Relaxed structures: F-43m ZnTe(110) on Pnma SrGd2O4(001)

4 cells of ZnTe(110) on 3 of SrGd2O4(001), with [1-11] along [010]; the film is strained by +1.2% and −1.8% in the plane and +0.1% along its normal. The learned potential PET-MAD placed the film on the substrate, for up to three pairs of terminations. DFT then relaxed up to 6 Å on each side of the interface, with the rest of the substrate held and the rest of the film rigid, and the same atoms of each slab alone.

The interface (48 Gd, 96 O, 24 Sr, 36 Te and 36 Zn atoms), relaxed in r2SCAN+rVV10:
240
Lattice="-10.3514 0 0 -3.4505 -10.0542 0 0 0 56" pbc="T T F"
O -9.487 -4.756 6.889
O -6.037 -4.756 6.889
O -2.586 -4.756 6.889
O -11.213 -7.879 7.518
O -7.763 -7.879 7.518
O -4.312 -7.879 7.518
Sr -9.488 -2.558 7.648
Sr -6.038 -2.558 7.648
Sr -2.587 -2.558 7.648
Gd -11.213 -5.678 7.814
Gd -7.763 -5.678 7.814
Gd -4.312 -5.678 7.814
Gd -12.939 -9.071 8.014
Gd -9.488 -9.071 8.014
Gd -6.038 -9.071 8.014
O -7.764 -0.697 8.11
O -4.313 -0.697 8.11
O -0.863 -0.697 8.11
O -11.213 -3.575 9.132
O -7.763 -3.575 9.132
O -4.313 -3.575 9.132
O -9.489 -6.241 9.499
O -6.039 -6.241 9.499
O -2.589 -6.241 9.499
O -12.939 -9.345 10.149
O -9.489 -9.345 10.149
O -6.038 -9.345 10.149
Gd -7.763 -0.832 10.535
Gd -4.313 -0.832 10.535
Gd -0.862 -0.832 10.535
Gd -9.489 -4.276 10.58
Gd -6.038 -4.276 10.58
Gd -2.588 -4.276 10.58
Sr -11.215 -7.463 10.915
Sr -7.764 -7.463 10.915
Sr -4.314 -7.463 10.915
O -9.489 -2.099 11.343
O -6.038 -2.099 11.343
O -2.588 -2.099 11.343
O -11.214 -4.92 11.781
O -7.763 -4.92 11.781
O -4.313 -4.92 11.781
O -11.214 -9.947 12.578
O -7.763 -9.947 12.578
O -4.313 -9.947 12.578
O -9.489 -7.181 13.023
O -6.038 -7.181 13.023
O -2.588 -7.181 13.023
Sr -7.763 -2.513 13.384
Sr -4.313 -2.513 13.384
Sr -0.863 -2.513 13.384
Gd -12.939 -9.307 13.826
Gd -9.489 -9.307 13.826
Gd -6.038 -9.307 13.826
Gd -11.214 -5.859 13.848
Gd -7.763 -5.859 13.848
Gd -4.313 -5.859 13.848
O -9.489 -4.299 14.223
O -6.038 -4.299 14.223
O -2.588 -4.299 14.223
O -9.489 -1.311 14.958
O -6.038 -1.311 14.958
O -2.588 -1.311 14.958
O -11.214 -8.743 15.39
O -7.763 -8.743 15.39
O -4.313 -8.743 15.39
O -11.214 -5.755 16.125
O -7.763 -5.755 16.125
O -4.313 -5.755 16.125
Gd -9.489 -4.195 16.5
Gd -6.038 -4.195 16.5
Gd -2.588 -4.195 16.5
Gd -7.763 -0.748 16.522
Gd -4.313 -0.748 16.522
Gd -0.863 -0.748 16.522
Sr -9.489 -7.541 16.965
Sr -6.038 -7.541 16.965
Sr -2.588 -7.541 16.965
O -11.214 -2.873 17.325
O -7.763 -2.873 17.325
O -4.313 -2.873 17.325
O -9.489 -0.107 17.771
O -6.038 -0.107 17.771
O -2.588 -0.107 17.771
O -9.489 -5.135 18.568
O -6.038 -5.135 18.568
O -2.588 -5.135 18.568
O -11.214 -7.9 19.013
O -7.763 -7.9 19.013
O -4.313 -7.9 19.013
Sr -9.489 -2.514 19.374
Sr -6.038 -2.514 19.374
Sr -2.588 -2.514 19.374
Gd -12.939 -9.222 19.838
Gd -9.489 -9.222 19.838
Gd -6.038 -9.222 19.838
Gd -11.214 -5.775 19.817
Gd -7.763 -5.775 19.817
Gd -4.313 -5.775 19.817
O -7.763 -0.728 20.214
O -4.313 -0.728 20.214
O -0.863 -0.728 20.214
O -11.214 -3.716 20.948
O -7.763 -3.716 20.948
O -4.313 -3.716 20.948
O -9.489 -6.338 21.381
O -6.038 -6.338 21.381
O -2.588 -6.338 21.381
O -12.939 -9.326 22.115
O -9.489 -9.326 22.115
O -6.038 -9.326 22.115
Gd -9.489 -4.28 22.512
Gd -6.038 -4.28 22.512
Gd -2.588 -4.28 22.512
Gd -7.764 -0.832 22.491
Gd -4.313 -0.832 22.491
Gd -0.863 -0.832 22.491
Sr -11.214 -7.54 22.955
Sr -7.763 -7.54 22.955
Sr -4.313 -7.54 22.955
O -9.489 -2.154 23.316
O -6.038 -2.154 23.316
O -2.588 -2.154 23.316
O -11.214 -4.92 23.761
O -7.763 -4.92 23.761
O -4.313 -4.92 23.761
O -11.218 -9.889 24.493
O -7.768 -9.882 24.48
O -4.317 -9.877 24.488
O -9.481 -7.132 24.973
O -6.054 -7.132 24.985
O -2.587 -7.127 24.972
Sr -7.761 -2.504 25.395
Sr -4.313 -2.506 25.375
Sr -0.864 -2.498 25.458
Gd -12.943 -9.283 25.729
Gd -9.491 -9.299 25.73
Gd -6.045 -9.298 25.716
Gd -11.215 -5.888 25.831
Gd -7.769 -5.869 25.825
Gd -4.314 -5.873 25.822
O -9.486 -4.321 26.225
O -6.043 -4.307 26.246
O -2.585 -4.31 26.228
O -9.49 -1.212 26.789
O -5.999 -1.23 26.829
O -2.625 -1.193 26.862
O -4.359 -8.652 27.248
O -11.187 -8.638 27.239
O -7.785 -8.702 27.309
O -4.311 -5.796 28.133
O -11.198 -5.821 28.236
O -7.785 -5.836 28.224
Gd -9.496 -4.173 28.404
Gd -6.024 -4.178 28.444
Gd -2.575 -4.138 28.433
Gd -4.297 -0.769 28.446
Gd -7.834 -0.746 28.399
Gd -0.848 -0.655 28.489
O -11.195 -2.842 28.568
Sr -6.065 -7.594 28.726
O -7.762 -2.92 28.732
Sr -9.508 -7.679 28.816
Sr -2.626 -7.561 28.779
O -4.31 -2.909 28.898
O -12.938 -9.754 29.38
O -6.074 -0.056 29.563
O -6.022 -9.863 29.74
Zn -6.352 -0.524 31.423
Zn -6 -9.299 31.584
Te -5.023 -6.594 31.693
Te -1.547 -4.112 31.707
Te -8.699 -1.547 31.752
Te -8.479 -8.457 31.968
Zn -2.607 -6.294 32.48
Zn -9.459 -3.84 32.519
Te -5.108 -2.691 33.657
Te -1.656 -0.305 33.839
Zn -5.749 -5.218 33.905
Zn -2.53 -2.802 33.908
Zn -9.394 -0.376 33.952
Te -11.915 -7.931 34.108
Te -8.373 -5.306 34.242
Zn -9.302 -7.741 34.269
Zn -5.822 -1.679 35.987
Zn -5.857 -9.095 36.063
Te -5.047 -6.563 36.092
Te -1.625 -4.035 36.085
Te -8.465 -1.503 36.138
Te -8.466 -9.19 36.221
Zn -2.447 -6.546 36.178
Zn -9.365 -3.939 36.241
Te -11.944 -7.83 38.281
Zn -9.329 -7.823 38.282
Te -8.493 -5.317 38.281
Zn -5.878 -5.309 38.282
Te -5.043 -2.803 38.281
Zn -2.428 -2.796 38.282
Zn -9.329 -0.282 38.282
Te -1.592 -0.29 38.281
Te -8.493 -9.087 40.436
Zn -5.878 -9.079 40.437
Te -5.043 -6.574 40.436
Zn -2.428 -6.566 40.437
Zn -9.329 -4.052 40.437
Te -1.592 -4.06 40.436
Te -8.493 -1.547 40.436
Zn -5.878 -1.539 40.437
Te -11.944 -7.83 42.591
Zn -9.329 -7.823 42.592
Te -8.493 -5.317 42.591
Zn -5.878 -5.309 42.592
Te -5.043 -2.803 42.591
Zn -2.428 -2.796 42.592
Zn -9.329 -0.282 42.592
Te -1.592 -0.29 42.591
Zn -5.887 -9.07 44.714
Zn -2.437 -6.556 44.714
Zn -9.338 -4.043 44.714
Zn -5.887 -1.529 44.714
Te -8.507 -9.075 44.758
Te -5.056 -6.562 44.758
Te -1.606 -4.048 44.758
Te -8.507 -1.535 44.758
Te -11.943 -7.835 46.861
Te -8.492 -5.322 46.861
Te -5.042 -2.808 46.861
Te -1.591 -0.295 46.861
Zn -9.322 -7.837 46.97
Zn -5.872 -5.324 46.97
Zn -2.421 -2.81 46.97
Zn -9.322 -0.296 46.97
Zn -6.144 -8.688 48.496
Zn -2.694 -6.174 48.496
Zn -9.595 -3.661 48.496
Zn -6.144 -1.147 48.496
Te -8.591 -8.951 49.235
Te -5.141 -6.437 49.235
Te -1.69 -3.924 49.235
Te -8.591 -1.41 49.235

The strained slab of F-43m ZnTe(110) alone (36 Te and 36 Zn atoms), relaxed in r2SCAN+rVV10:
72
Lattice="-10.3514 0 0 -3.4505 -10.0542 0 0 0 30.72" pbc="T T F"
Te -8.602 -8.968 6.56
Te -5.151 -6.455 6.56
Te -1.701 -3.941 6.561
Te -8.602 -1.428 6.56
Zn -6.158 -8.702 7.297
Zn -2.707 -6.188 7.297
Zn -9.609 -3.675 7.297
Zn -6.158 -1.161 7.297
Zn -9.332 -7.853 8.823
Zn -5.882 -5.339 8.824
Zn -2.432 -2.825 8.824
Zn -9.332 -0.312 8.823
Te -11.956 -7.851 8.934
Te -8.506 -5.337 8.934
Te -5.055 -2.824 8.934
Te -1.604 -0.31 8.934
Te -8.518 -9.088 11.037
Te -5.067 -6.574 11.037
Te -1.616 -4.061 11.037
Te -8.517 -1.547 11.037
Zn -5.896 -9.082 11.081
Zn -2.445 -6.568 11.081
Zn -9.346 -4.054 11.081
Zn -5.896 -1.542 11.081
Te -11.952 -7.845 13.206
Zn -9.337 -7.837 13.207
Te -8.502 -5.332 13.206
Zn -5.887 -5.324 13.207
Te -5.052 -2.818 13.206
Zn -2.436 -2.81 13.207
Zn -9.337 -0.297 13.207
Te -1.601 -0.304 13.206
Te -8.502 -9.102 15.361
Zn -5.887 -9.094 15.362
Te -5.052 -6.588 15.361
Zn -2.436 -6.58 15.362
Zn -9.337 -4.067 15.362
Te -1.601 -4.075 15.361
Te -8.502 -1.561 15.361
Zn -5.887 -1.553 15.362
Te -11.952 -7.845 17.516
Zn -9.337 -7.837 17.517
Te -8.502 -5.332 17.516
Zn -5.887 -5.324 17.517
Te -5.052 -2.818 17.516
Zn -2.436 -2.81 17.517
Zn -9.337 -0.297 17.517
Te -1.601 -0.304 17.516
Zn -5.896 -9.085 19.639
Zn -2.446 -6.571 19.639
Zn -9.346 -4.057 19.639
Zn -5.896 -1.544 19.639
Te -8.515 -9.09 19.683
Te -5.065 -6.577 19.683
Te -1.614 -4.063 19.683
Te -8.515 -1.549 19.683
Te -11.951 -7.85 21.786
Te -8.501 -5.336 21.786
Te -5.05 -2.823 21.786
Te -1.6 -0.309 21.786
Zn -9.331 -7.852 21.895
Zn -5.88 -5.338 21.895
Zn -2.43 -2.825 21.895
Zn -9.331 -0.311 21.895
Zn -6.153 -8.702 23.421
Zn -2.702 -6.189 23.421
Zn -9.603 -3.675 23.421
Zn -6.153 -1.161 23.421
Te -8.6 -8.965 24.16
Te -5.15 -6.452 24.16
Te -1.699 -3.938 24.16
Te -8.6 -1.425 24.16
